Relaxed structures from a DFT study of Hf(NMe2)4 adsorbed on bare β-Ga2O3(010)

They can include metastable forms and reference structures, such as a clean host or a free molecule. Learned potentials proposed many of the starting structures, and made any amorphous part.

A slab (C8Ga48H24HfN4O72), relaxed in r2SCAN+rVV10 with the first 40 atoms held:
157
Lattice="11.595 0 0 -2.9132 11.8541 0 0 0 32" pbc="T T F"
O 1.456 0.069 5.014
O 7.253 0.069 5.014
O 1.499 3.641 5.036
O 7.296 3.641 5.036
O 4.134 3.983 5
O 9.931 3.983 5
O -1.263 7.878 5.001
O 4.535 7.878 5.001
O 1.372 8.219 5.035
O 7.17 8.219 5.035
O 1.415 11.791 5.014
O 7.213 11.791 5.014
Ga 1.415 1.8 5.404
Ga 7.213 1.8 5.404
Ga -0.049 4.481 5.366
Ga 5.748 4.481 5.366
Ga 2.92 7.38 5.366
Ga 8.718 7.38 5.366
Ga 1.456 10.06 5.404
Ga 7.253 10.06 5.404
Ga 4.34 0.983 6.488
Ga 10.137 0.983 6.488
Ga 3.006 4.064 6.47
Ga 8.803 4.064 6.47
Ga -0.135 7.796 6.471
Ga 5.663 7.796 6.471
Ga -1.469 10.877 6.488
Ga 4.329 10.877 6.488
O 0.099 5.854 6.574
O 5.896 5.854 6.574
O 2.772 6.006 6.574
O 8.57 6.006 6.574
O 0.068 2.008 6.723
O 5.866 2.008 6.723
O 2.818 2.07 6.684
O 8.616 2.07 6.684
O 0.053 9.79 6.684
O 5.85 9.79 6.684
O 2.803 9.852 6.723
O 8.6 9.852 6.723
O 4.189 4.073 8.04
O 4.489 7.799 8.041
O 1.497 0 8.074
O 4.291 0.009 8.113
O 1.56 3.89 8.089
O 7.353 3.882 8.127
O 9.973 4.09 8.059
O -1.305 7.783 8.117
O 7.123 7.979 8.127
O 4.362 11.817 8.136
O 7.184 11.847 8.074
Ga 1.337 1.912 8.225
Ga 0.005 4.926 8.185
Ga 5.803 4.918 8.19
Ga 8.671 6.917 8.221
Ga 2.862 6.969 8.17
O 1.3 7.991 8.153
Ga 7.345 9.949 8.248
Ga 1.552 9.958 8.232
Ga 7.122 1.878 8.258
Ga 2.997 4.035 9.511
Ga 8.767 4.005 9.539
Ga 5.679 7.843 9.521
Ga 10.108 1.032 9.56
O 2.77 2.055 9.63
O 8.554 2.052 9.618
Ga -0.134 7.812 9.64
Ga -1.459 10.845 9.571
Ga 4.314 1.02 9.651
O 0.127 1.895 9.692
O 5.927 1.875 9.743
O -0.004 5.901 9.724
O 2.8 5.947 9.661
O 5.884 5.947 9.684
O 0.094 9.786 9.706
O 5.911 9.812 9.677
O 2.733 9.953 9.739
O 8.534 9.981 9.747
Ga 4.348 10.845 9.702
O 8.684 5.938 9.77
O 1.53 3.858 10.995
O 4.254 4.022 11.007
O 4.422 7.894 11.008
O 7.247 3.849 11.146
O 9.989 3.789 11.069
O 7.214 8.009 11.129
O -1.366 11.824 11.146
O 4.278 0.046 11.232
O 9.993 0.119 11.19
Ga -0.056 4.789 11.231
O 1.333 7.96 11.195
Ga 1.511 9.974 11.226
Ga 1.334 1.895 11.264
Ga 5.776 5.008 11.302
Ga 2.904 6.898 11.253
O -1.27 7.934 11.327
Ga 7.324 10.022 11.337
O 4.353 11.799 11.325
Ga 6.927 1.884 11.403
Ga 8.736 6.943 11.378
Ga 10.114 1.574 12.312
Ga 2.917 4.13 12.309
Ga 5.751 7.776 12.334
Ga 8.658 4.129 12.398
Ga -1.489 10.486 12.385
O 2.785 2.325 12.644
Ga 0.118 7.435 12.585
Ga 4.204 1.161 12.732
O 0.157 1.992 12.715
O 2.822 5.863 12.739
O 5.826 9.604 12.655
O 2.711 9.715 12.746
O 8.552 2.304 12.829
O -0.063 5.663 12.768
O 8.646 5.849 12.822
O 5.762 6.053 12.787
O 0.187 10.027 12.811
O 8.507 9.969 12.795
Ga 4.325 10.666 12.78
O 5.813 1.909 12.852
H 1.651 0.746 13.799
N 0.561 8.028 14.401
Hf 1.593 10.083 14.426
N 3.666 0.28 14.472
C 2.177 0.236 14.613
H -1.441 8.782 14.556
H 7.043 1.194 14.65
N 3.953 10.94 14.662
H -1.116 11.068 14.743
H 2.388 7.006 14.758
H 0.961 5.998 14.881
H -1.259 7.086 14.993
H 4.283 8.863 15.049
C 1.353 6.993 15.104
C -0.776 8.068 15.052
H 5.737 9.859 15.14
C 7.35 0.343 15.257
H 8.447 0.342 15.303
H 5.23 1.476 15.258
H 3.631 2.2 15.374
C 4.664 9.845 15.359
H 1.874 0.771 15.514
C 4.189 1.262 15.462
H -0.674 8.345 16.104
H 1.307 7.175 16.179
H 6.979 0.446 16.284
H 4.526 9.947 16.435
H 4.087 0.886 16.481
N 1.575 9.846 16.508
H -0.244 10.936 16.666
H 3.126 8.461 16.925
C 0.479 10.406 17.283
C 2.396 9.087 17.433
H -0.074 9.623 17.825
H 1.773 8.418 18.047
H 0.842 11.113 18.046
H 2.935 9.742 18.136

A slab (C8Ga48H24HfN4O72), relaxed in r2SCAN+rVV10 with the first 40 atoms held:
157
Lattice="11.595 0 0 -2.9132 11.8541 0 0 0 32" pbc="T T F"
O 1.456 0.069 5.014
O 7.253 0.069 5.014
O 1.499 3.641 5.036
O 7.296 3.641 5.036
O 4.134 3.983 5
O 9.931 3.983 5
O -1.263 7.878 5.001
O 4.535 7.878 5.001
O 1.372 8.219 5.035
O 7.17 8.219 5.035
O 1.415 11.791 5.014
O 7.213 11.791 5.014
Ga 1.415 1.8 5.404
Ga 7.213 1.8 5.404
Ga -0.049 4.481 5.366
Ga 5.748 4.481 5.366
Ga 2.92 7.38 5.366
Ga 8.718 7.38 5.366
Ga 1.456 10.06 5.404
Ga 7.253 10.06 5.404
Ga 4.34 0.983 6.488
Ga 10.137 0.983 6.488
Ga 3.006 4.064 6.47
Ga 8.803 4.064 6.47
Ga -0.135 7.796 6.471
Ga 5.663 7.796 6.471
Ga -1.469 10.877 6.488
Ga 4.329 10.877 6.488
O 0.099 5.854 6.574
O 5.896 5.854 6.574
O 2.772 6.006 6.574
O 8.57 6.006 6.574
O 0.068 2.008 6.723
O 5.866 2.008 6.723
O 2.818 2.07 6.684
O 8.616 2.07 6.684
O 0.053 9.79 6.684
O 5.85 9.79 6.684
O 2.803 9.852 6.723
O 8.6 9.852 6.723
O 9.985 4.07 8.04
O -1.309 7.799 8.041
O 7.295 0.003 8.072
O 10.086 0.01 8.112
O 1.553 3.88 8.131
O 7.355 3.89 8.089
O 4.175 4.09 8.059
O 4.489 7.783 8.115
O 1.324 7.978 8.125
O -1.434 11.817 8.138
O 1.388 11.847 8.074
Ga 7.132 1.914 8.227
Ga 0.003 4.916 8.189
Ga 5.801 4.929 8.188
Ga 2.871 6.916 8.222
Ga 8.659 6.97 8.169
O 7.095 7.991 8.151
Ga 1.546 9.949 8.246
Ga 7.348 9.959 8.228
Ga 1.325 1.877 8.263
Ga 2.972 4.003 9.54
Ga 8.789 4.031 9.512
Ga -0.117 7.84 9.521
Ga 4.311 1.033 9.561
O 2.76 2.053 9.617
O 8.563 2.054 9.631
Ga 5.659 7.813 9.637
Ga 4.331 10.854 9.571
Ga 10.108 1.021 9.65
O 5.929 1.886 9.698
O 0.084 5.943 9.683
O 5.789 5.905 9.725
O 8.594 5.944 9.656
O 0.112 9.813 9.677
O 5.884 9.787 9.701
O 2.734 9.98 9.745
O 8.527 9.957 9.733
Ga -1.453 10.847 9.707
O 0.133 1.862 9.754
O 2.885 5.937 9.771
O 7.321 3.86 10.997
O 10.05 4.021 11.007
O -1.38 7.892 11.007
O 4.19 3.799 11.072
O 1.409 7.998 11.116
O 10.048 0.044 11.226
O 4.194 0.119 11.19
O 1.441 3.838 11.155
Ga 5.741 4.8 11.24
Ga 8.7 6.893 11.246
O 7.134 7.961 11.184
Ga 7.293 9.982 11.209
O 4.417 11.805 11.164
Ga 7.128 1.885 11.278
Ga -0.023 5.004 11.301
O 4.52 7.952 11.33
Ga 1.504 10.02 11.325
O -1.443 11.787 11.341
Ga 1.124 1.872 11.423
Ga 2.939 6.943 11.378
Ga 4.315 1.565 12.32
Ga 8.709 4.135 12.306
Ga -0.045 7.769 12.329
Ga 4.282 10.41 12.346
Ga 2.855 4.124 12.398
O 8.583 2.329 12.631
Ga 5.937 7.473 12.591
O 0.018 9.598 12.637
Ga 9.989 1.149 12.734
O 5.945 2.01 12.72
O 8.622 5.868 12.74
O 8.459 9.758 12.73
O 2.753 2.299 12.835
O 5.743 5.698 12.765
O 2.849 5.846 12.821
O -0.035 6.048 12.787
O 2.677 9.942 12.79
O 5.947 9.947 12.805
Ga -1.495 10.638 12.787
O 0.021 1.86 12.876
H 7.509 1.139 14.143
Hf 7.348 10.057 14.436
H 4.577 11.236 14.426
N 9.459 0.272 14.459
N 6.33 7.994 14.465
H 4.264 8.567 14.596
C 7.987 0.324 14.689
H 4.555 6.824 14.684
H -1.631 8.624 14.726
N -1.86 10.743 14.703
H 1.417 0.965 14.79
H 8.213 7.059 14.757
H 6.841 5.999 14.985
C 4.944 7.803 14.99
H -0.155 9.513 15.113
H 11.114 1.345 15.248
C 7.199 7.017 15.156
C -1.241 9.507 15.247
C 1.655 0.064 15.358
H 9.568 2.176 15.393
H -0.165 11.816 15.384
C 10.06 1.199 15.455
H 7.794 0.453 15.755
H 4.932 7.846 16.079
H 5.261 9.972 16.145
H 7.208 7.239 16.228
H -1.459 9.378 16.306
H 1.31 0.186 16.388
H 9.932 0.801 16.464
N 7.351 10.088 16.51
C 5.976 10.042 16.971
H -2.375 10.471 17.414
H 5.713 10.946 17.543
H 5.785 9.179 17.627
C 8.187 10.269 17.674
H 8.168 9.386 18.331
H 7.836 11.118 18.281

A slab (C8Ga48H24HfN4O72), relaxed in r2SCAN+rVV10 with the first 40 atoms held:
157
Lattice="11.595 0 0 -2.9132 11.8541 0 0 0 32" pbc="T T F"
O 1.456 0.069 5.014
O 7.253 0.069 5.014
O 1.499 3.641 5.036
O 7.296 3.641 5.036
O 4.134 3.983 5
O 9.931 3.983 5
O -1.263 7.878 5.001
O 4.535 7.878 5.001
O 1.372 8.219 5.035
O 7.17 8.219 5.035
O 1.415 11.791 5.014
O 7.213 11.791 5.014
Ga 1.415 1.8 5.404
Ga 7.213 1.8 5.404
Ga -0.049 4.481 5.366
Ga 5.748 4.481 5.366
Ga 2.92 7.38 5.366
Ga 8.718 7.38 5.366
Ga 1.456 10.06 5.404
Ga 7.253 10.06 5.404
Ga 4.34 0.983 6.488
Ga 10.137 0.983 6.488
Ga 3.006 4.064 6.47
Ga 8.803 4.064 6.47
Ga -0.135 7.796 6.471
Ga 5.663 7.796 6.471
Ga -1.469 10.877 6.488
Ga 4.329 10.877 6.488
O 0.099 5.854 6.574
O 5.896 5.854 6.574
O 2.772 6.006 6.574
O 8.57 6.006 6.574
O 0.068 2.008 6.723
O 5.866 2.008 6.723
O 2.818 2.07 6.684
O 8.616 2.07 6.684
O 0.053 9.79 6.684
O 5.85 9.79 6.684
O 2.803 9.852 6.723
O 8.6 9.852 6.723
O 10.002 4.096 8.04
O 4.281 0.01 8.095
O 7.252 0.038 8.055
O 10.088 0.024 8.114
O 1.603 3.889 8.123
O 7.36 3.918 8.136
O 4.198 4.106 8.092
O -1.315 7.742 8.054
O 4.533 7.727 8.095
O 1.313 7.943 8.096
O -1.425 11.838 8.109
Ga 1.332 1.899 8.195
Ga 7.114 1.944 8.241
Ga 0.043 4.9 8.176
Ga 5.814 4.97 8.226
Ga 2.886 6.935 8.189
Ga 8.667 6.892 8.217
O 7.151 7.97 8.198
Ga 1.532 9.946 8.217
Ga 7.353 9.965 8.297
Ga 8.874 4.004 9.544
Ga -0.122 7.773 9.518
Ga 4.349 10.804 9.502
Ga 4.259 1.016 9.627
Ga 10.071 1.05 9.627
O 0.078 1.995 9.628
O 8.552 2.124 9.609
Ga 3.038 4.045 9.599
Ga 5.712 7.882 9.62
O 0.11 9.732 9.607
O 5.874 9.795 9.557
Ga -1.42 10.806 9.644
O 5.818 1.994 9.667
O 2.735 2.098 9.681
O 0.087 5.865 9.714
O 8.607 5.879 9.748
O 2.903 5.955 9.736
O 2.783 9.867 9.668
O 5.857 5.933 9.799
O 8.515 10.049 9.823
O 7.41 0.078 10.989
O -1.35 7.812 11.019
O 1.63 0.021 11.117
Ga 1.254 1.855 11.095
O 10.062 3.886 11.133
O 1.44 7.963 11.078
O 1.388 11.789 11.075
O 1.588 3.882 11.229
O 4.206 3.931 11.208
O 4.528 8.047 11.197
Ga 1.541 9.904 11.186
O 10.15 0.278 11.31
Ga 6.749 1.853 11.292
Ga -0.004 4.939 11.336
Ga 8.687 6.889 11.345
Ga 3.011 7.013 11.256
O 7.263 8.086 11.342
O 7.223 3.715 11.369
Ga 5.779 4.918 11.362
Ga 7.682 10.195 11.577
Ga -0.034 7.756 12.351
Ga 4.456 10.746 12.36
Ga 8.73 4.076 12.52
Ga 2.911 4.237 12.534
Ga 10.355 1.633 12.552
Ga 5.846 7.951 12.59
O 0.171 9.552 12.59
O 6.022 9.962 12.586
O 0.471 2 12.753
O 8.627 5.828 12.804
O 0.073 6.02 12.785
O 5.684 5.991 12.818
O 3.016 6.08 12.809
O 2.759 10.386 12.787
Ga -1.071 10.982 12.801
Ga 4.64 0.256 12.907
O 5.926 1.52 12.881
O 8.883 10.253 12.947
O 8.939 2.433 13.266
O 3.025 0.21 13.675
H 2.231 8.185 14.17
H 6.484 3.771 14.269
N 3.129 3.955 14.394
H 4.704 2.548 14.509
N 5.601 7.952 14.53
H 1.261 4.976 14.582
Hf 4.389 6.005 14.566
H 7.469 6.923 14.563
H 7.593 8.692 14.748
H 1.181 3.21 14.81
H 4.055 9.388 14.765
H 3.109 1.9 14.929
C 3.759 2.771 15.001
C 1.776 4.109 14.998
C 7.004 7.803 15.01
H 5.702 10.003 15.068
H 0.968 7.458 15.189
C 1.99 7.875 15.19
C 5.034 9.143 15.178
C 6.691 4.075 15.298
H 7.719 4.471 15.343
N 2.942 6.907 15.691
N 5.739 5.062 15.762
H 1.966 8.789 15.801
H 6.668 3.156 15.901
H 3.964 2.996 16.053
H 1.885 4.242 16.077
H 7.01 7.694 16.098
H 4.898 8.948 16.247
C 2.673 6.608 17.083
C 5.971 5.385 17.155
H 1.619 6.333 17.228
H 7.029 5.625 17.331
H 3.276 5.768 17.436
H 5.387 6.255 17.466
H 2.875 7.47 17.738
H 5.714 4.549 17.824

The free adsorbate (C8H24HfN4), relaxed in r2SCAN+rVV10:
37
C8H24HfN4
Hf 0.015 0.012 -0.017
C 2.791 -1.02 -0.214
N 1.987 0.154 -0.489
C 2.755 1.211 -1.103
H 3.248 -1.429 -1.128
H 3.605 -0.807 0.495
H 2.177 -1.818 0.224
H 3.583 1.541 -0.457
H 2.12 2.076 -1.304
H 3.199 0.891 -2.058
C -1.991 1.694 -1.822
N -0.994 1.6 -0.781
C -0.747 2.879 -0.143
H -2.159 0.715 -2.275
H -2.954 2.057 -1.432
H -1.683 2.39 -2.617
H -1.66 3.296 0.308
H -0.361 3.625 -0.854
H -0.006 2.777 0.659
C -1.717 -2.587 -0.221
N -0.759 -1.688 -0.825
C -0.299 -2.176 -2.109
H -2.039 -2.209 0.752
H -1.293 -3.591 -0.065
H -2.612 -2.709 -0.849
H 0.44 -1.493 -2.541
H 0.173 -3.167 -2.026
H -1.126 -2.269 -2.829
C 0.742 -0.282 3.034
N -0.24 -0.024 2.005
C -1.539 0.286 2.566
H 1.717 -0.501 2.591
H 0.869 0.583 3.703
H 0.458 -1.138 3.663
H -2.261 0.507 1.773
H -1.941 -0.551 3.157
H -1.5 1.164 3.229
